Relaxed surfaces of K2O (Fm-3m)

Miller indices refer to the conventional cell with roughly a = 6.4 Å. A slab's termination, or an adsorbate's site, needn't be the most stable one. Unless it was free, the lattice is the bulk crystal's, which may come from another functional.

A (111) slab (8 K and 4 O atoms), relaxed in r2SCAN:
12
Lattice="4.5011 0 0 -2.2505 3.898 0 0 0 28.4229" pbc="T T F"
K 2.251 1.299 7.719
O 0 0 8.715
K 0 2.599 9.619
K 0 0 11.458
O 0 2.599 12.376
K 2.251 1.299 13.294
K 0 2.599 15.129
O 2.251 1.299 16.046
K 0 0 16.965
K 2.251 1.299 18.804
O 0 0 19.708
K 0 2.599 20.704

A (110) slab (28 K and 14 O atoms), relaxed in r2SCAN:
42
Lattice="4.5011 0 0 0 12.731 0 0 0 31.3138" pbc="T T F"
K 2.251 1.519 7.813
K 2.251 11.118 7.864
O 0 12.684 8.128
K 0 4.579 9.841
K 0 8.1 9.91
O 2.251 3.116 10.048
O 2.251 9.569 10.134
K 0 1.522 10.158
K 0 11.155 10.207
O 0 6.344 12.033
K 2.251 4.774 12.143
K 2.251 7.916 12.223
K 2.251 1.573 12.332
K 2.251 11.124 12.406
O 0 12.718 12.443
K 0 4.786 14.407
O 2.251 3.215 14.478
K 0 7.964 14.493
K 0 1.601 14.568
O 2.251 9.51 14.609
K 0 11.124 14.64
K 2.251 1.582 16.746
K 2.251 4.79 16.674
O 0 6.404 16.705
K 2.251 7.949 16.821
O 0 12.699 16.836
K 2.251 11.128 16.907
O 2.251 3.195 18.871
K 0 4.79 18.907
K 0 1.61 18.982
K 0 7.998 19.091
K 0 11.14 19.171
O 2.251 9.57 19.281
K 2.251 4.759 21.107
K 2.251 1.661 21.155
O 0 6.344 21.18
O 0 0.066 21.266
K 2.251 7.814 21.404
K 2.251 11.335 21.472
O 2.251 3.229 23.186
K 0 1.664 23.501
K 0 4.796 23.45

A (331) slab (20 K and 10 O atoms), relaxed in r2SCAN:
30
Lattice="4.5011 0 0 2.2505 9.8099 0 0 0 29.4333" pbc="T T F"
K 2.251 1.806 7.777
K 4.501 8.585 8.347
O 4.501 0.237 8.353
K 4.501 5.083 9.186
O 2.251 3.666 9.689
K 4.501 2.111 10.107
K 2.251 8.78 10.658
O 4.501 7.22 10.888
K 2.251 5.728 11.386
K 2.251 2.611 12.225
O 4.501 1.028 12.587
K 4.501 9.289 12.842
K 4.501 6.193 13.591
O 2.251 4.687 14.014
K 4.501 3.115 14.381
K 2.251 9.792 15.053
O 4.501 8.221 15.419
K 2.251 6.715 15.842
K 2.251 3.619 16.591
O 4.501 2.07 16.847
K 2.251 0.487 17.209
K 4.501 7.18 18.048
O 2.251 5.688 18.545
K 4.501 4.128 18.776
K 4.501 0.987 19.326
O 4.501 9.242 19.744
K 2.251 7.825 20.248
O 4.501 2.861 21.08
K 2.251 4.323 21.086
K 2.251 1.292 21.656

A (211) slab (40 K and 20 O atoms), relaxed in r2SCAN:
60
Lattice="9.0022 0 0 4.5011 11.0253 0 0 0 28.5535" pbc="T T F"
K 11.253 9.03 7.637
K 6.752 3.023 7.731
O 6.752 0.386 8.146
K 4.525 1.226 9.013
K 8.978 1.226 9.013
K 4.688 6.394 8.982
K 8.815 6.394 8.982
O 4.693 3.805 9.272
O 8.81 3.805 9.272
K 2.251 4.548 9.793
O 11.253 7.481 9.895
K 6.752 9.976 10.415
O 6.752 7.369 10.47
K 11.253 10.279 10.456
K 6.752 4.599 10.598
O 0.077 0.003 11.583
O 4.424 0.003 11.583
K 4.4 8.232 11.572
K 9.103 8.232 11.572
K 4.435 2.859 11.752
K 9.068 2.859 11.752
K 2.251 0.938 12.91
K 11.253 6.304 12.944
K 6.752 1.013 12.964
K 6.752 6.466 13.022
O 2.251 3.679 13.109
O 6.752 3.696 13.132
K 4.523 10.096 14.161
K 8.98 10.096 14.161
O 4.433 7.35 14.277
O 9.071 7.35 14.277
K 4.523 4.604 14.393
K 8.98 4.604 14.393
O 6.752 11.004 15.422
O 11.253 11.021 15.445
K 6.752 8.234 15.531
K 2.251 2.662 15.589
K 6.752 2.737 15.643
K 11.253 8.396 15.609
K 4.567 0.816 16.801
K 8.937 0.816 16.801
O 4.578 3.672 16.971
O 8.925 3.672 16.971
K 4.4 6.468 16.981
K 9.103 6.468 16.981
K 6.752 10.102 17.956
K 2.251 4.421 18.098
K 6.752 4.724 18.138
O 6.752 7.331 18.084
O 11.253 7.219 18.659
K 11.253 10.153 18.76
O 4.693 10.895 19.282
O 8.81 10.895 19.282
K 4.477 2.449 19.54
K 9.026 2.449 19.54
K 4.688 8.306 19.572
K 8.815 8.306 19.572
O 2.251 3.289 20.408
K 2.251 0.653 20.823
K 11.253 5.67 20.917
